Relaxed structures: I4/mmm TaNi2(001) on P3121 Te(10-10)

8 cells of TaNi2(001) on 3 of Te(10-10), with [1-10] along [1-210]; the film is strained by +0.8% and +0.7% in the plane and −0.3% along its normal. The learned potential PET-MAD placed the film on the substrate, for up to three pairs of terminations. DFT then relaxed up to 6 Å on each side of the interface, with the rest of the substrate held and the rest of the film rigid, and the same atoms of each slab alone.

The interface (48 Ni, 24 Ta and 54 Te atoms), relaxed in r2SCAN+rVV10:
126
Lattice="4.4666 0 0 0 17.851 0 0 0 48" pbc="T T F"
Te 2.749 5.838 7.242
Te 2.749 11.788 7.242
Te 2.749 17.738 7.242
Te 1.069 1.902 8.155
Te 1.069 7.852 8.155
Te 1.069 13.802 8.155
Te 2.817 3.876 9.266
Te 2.817 9.826 9.266
Te 2.817 15.777 9.266
Te 0.573 5.936 11.162
Te 0.573 11.886 11.162
Te 0.573 17.837 11.162
Te 3.282 1.983 12.176
Te 3.282 7.934 12.176
Te 3.282 13.884 12.176
Te 0.592 3.967 13.202
Te 0.592 9.917 13.202
Te 0.592 15.868 13.202
Te 2.826 0 15.018
Te 2.826 5.95 15.018
Te 2.826 11.901 15.018
Te 1.048 1.983 16.044
Te 1.048 7.934 16.044
Te 1.048 13.884 16.044
Te 2.826 3.967 17.07
Te 2.826 9.917 17.07
Te 2.826 15.868 17.07
Te 0.592 0 18.886
Te 0.592 5.95 18.886
Te 0.592 11.901 18.886
Te 3.282 1.983 19.912
Te 3.282 7.934 19.912
Te 3.282 13.884 19.912
Te 0.592 3.967 20.938
Te 0.592 9.917 20.938
Te 0.592 15.868 20.938
Te 2.826 0 22.754
Te 2.826 5.95 22.754
Te 2.826 11.901 22.754
Te 1.048 1.983 23.78
Te 1.048 7.934 23.78
Te 1.048 13.884 23.78
Te 3.264 4.458 24.988
Te 3.292 10.401 24.977
Te 3.217 16.365 25.002
Te 0.255 0.802 26.078
Te 0.305 6.712 26.087
Te 0.363 12.626 26.112
Te 1.416 3.03 28.898
Te 3.943 10.868 28.886
Te 3.692 14.488 29.042
Te 1.659 17.276 29.037
Te 3.622 5.655 29.062
Te 1.698 8.262 29.056
Ni 3.726 3.363 30.459
Ni 1.382 5.925 30.509
Ni 3.946 7.924 30.51
Ni 1.638 10.536 30.455
Ni 1.476 14.806 30.511
Ni 3.882 16.928 30.508
Ni 1.511 1.322 30.626
Ni 3.86 12.575 30.621
Ta 1.509 3.624 31.787
Ta 3.852 10.267 31.784
Ta 3.767 1.311 31.871
Ta 3.707 5.775 31.873
Ta 1.64 8.114 31.854
Ta 1.593 12.582 31.872
Ta 3.774 14.768 31.896
Ta 1.586 16.974 31.893
Ni 1.533 1.415 33.119
Ni 3.773 3.531 33.065
Ni 1.475 5.902 33.085
Ni 3.873 7.993 33.083
Ni 1.587 10.356 33.061
Ni 3.826 12.475 33.118
Ni 1.531 14.767 33.129
Ni 3.828 16.977 33.127
Ni 3.775 1.352 34.393
Ni 1.553 3.643 34.368
Ni 3.748 5.778 34.397
Ni 1.605 8.114 34.395
Ni 3.805 10.249 34.364
Ni 1.583 12.538 34.393
Ni 3.77 14.739 34.408
Ni 1.586 17.003 34.406
Ta 1.561 1.367 35.703
Ta 3.794 3.598 35.703
Ta 1.561 5.83 35.703
Ta 3.794 8.061 35.703
Ta 1.561 10.293 35.703
Ta 3.794 12.524 35.703
Ta 1.561 14.755 35.703
Ta 3.794 16.987 35.703
Ni 3.794 1.367 37.003
Ni 1.561 3.599 37.003
Ni 3.794 5.83 37.003
Ni 1.561 8.062 37.003
Ni 3.794 10.293 37.003
Ni 1.561 12.524 37.003
Ni 3.794 14.756 37.003
Ni 1.561 16.987 37.003
Ni 1.559 1.367 38.265
Ni 3.792 3.598 38.265
Ni 1.559 5.829 38.265
Ni 3.792 8.061 38.265
Ni 1.559 10.292 38.265
Ni 3.792 12.524 38.265
Ni 1.559 14.755 38.265
Ni 3.792 16.986 38.265
Ta 3.788 1.362 39.608
Ta 1.555 3.594 39.608
Ta 3.788 5.825 39.608
Ta 1.555 8.056 39.608
Ta 3.788 10.288 39.608
Ta 1.555 12.519 39.608
Ta 3.788 14.75 39.608
Ta 1.555 16.982 39.608
Ni 1.554 1.362 40.818
Ni 3.787 3.594 40.818
Ni 1.554 5.825 40.818
Ni 3.787 8.056 40.818
Ni 1.554 10.288 40.818
Ni 3.787 12.519 40.818
Ni 1.554 14.751 40.818
Ni 3.787 16.982 40.818

The strained slab of I4/mmm TaNi2(001) alone (48 Ni and 24 Ta atoms), relaxed in r2SCAN+rVV10:
72
Lattice="4.4666 0 0 0 17.851 0 0 0 24" pbc="T T F"
Ni 1.547 1.362 6.886
Ni 3.769 3.592 6.886
Ni 1.546 5.825 6.886
Ni 3.77 8.055 6.886
Ni 1.545 10.288 6.886
Ni 3.769 12.518 6.886
Ni 1.548 14.751 6.886
Ni 3.769 16.98 6.886
Ta 3.785 1.36 8.114
Ta 1.533 3.594 8.114
Ta 3.782 5.822 8.114
Ta 1.534 8.057 8.115
Ta 3.782 10.286 8.115
Ta 1.533 12.521 8.114
Ta 3.785 14.748 8.114
Ta 1.532 16.983 8.114
Ni 1.581 1.369 9.431
Ni 3.739 3.585 9.43
Ni 1.574 5.832 9.43
Ni 3.746 8.048 9.43
Ni 1.571 10.295 9.43
Ni 3.739 12.512 9.431
Ni 1.584 14.758 9.431
Ni 3.733 16.974 9.431
Ni 3.81 1.355 10.694
Ni 1.51 3.6 10.694
Ni 3.804 5.817 10.694
Ni 1.516 8.063 10.695
Ni 3.801 10.281 10.694
Ni 1.51 12.525 10.694
Ni 3.812 14.745 10.693
Ni 1.504 16.987 10.693
Ta 1.542 1.362 12.002
Ta 3.775 3.593 12.002
Ta 1.542 5.824 12.002
Ta 3.775 8.056 12.002
Ta 1.542 10.287 12.002
Ta 3.775 12.518 12.002
Ta 1.542 14.75 12.002
Ta 3.775 16.981 12.002
Ni 3.775 1.362 13.302
Ni 1.542 3.593 13.302
Ni 3.775 5.825 13.302
Ni 1.542 8.056 13.302
Ni 3.775 10.287 13.302
Ni 1.542 12.519 13.302
Ni 3.775 14.75 13.302
Ni 1.542 16.982 13.302
Ni 1.54 1.361 14.564
Ni 3.773 3.592 14.564
Ni 1.54 5.824 14.564
Ni 3.773 8.055 14.564
Ni 1.54 10.287 14.564
Ni 3.773 12.518 14.564
Ni 1.54 14.749 14.564
Ni 3.773 16.981 14.564
Ta 3.769 1.357 15.907
Ta 1.536 3.588 15.907
Ta 3.769 5.819 15.907
Ta 1.536 8.051 15.907
Ta 3.769 10.282 15.907
Ta 1.536 12.514 15.907
Ta 3.769 14.745 15.907
Ta 1.536 16.976 15.907
Ni 1.535 1.357 17.117
Ni 3.768 3.588 17.117
Ni 1.535 5.82 17.117
Ni 3.768 8.051 17.117
Ni 1.535 10.282 17.117
Ni 3.768 12.514 17.117
Ni 1.535 14.745 17.117
Ni 3.768 16.976 17.117
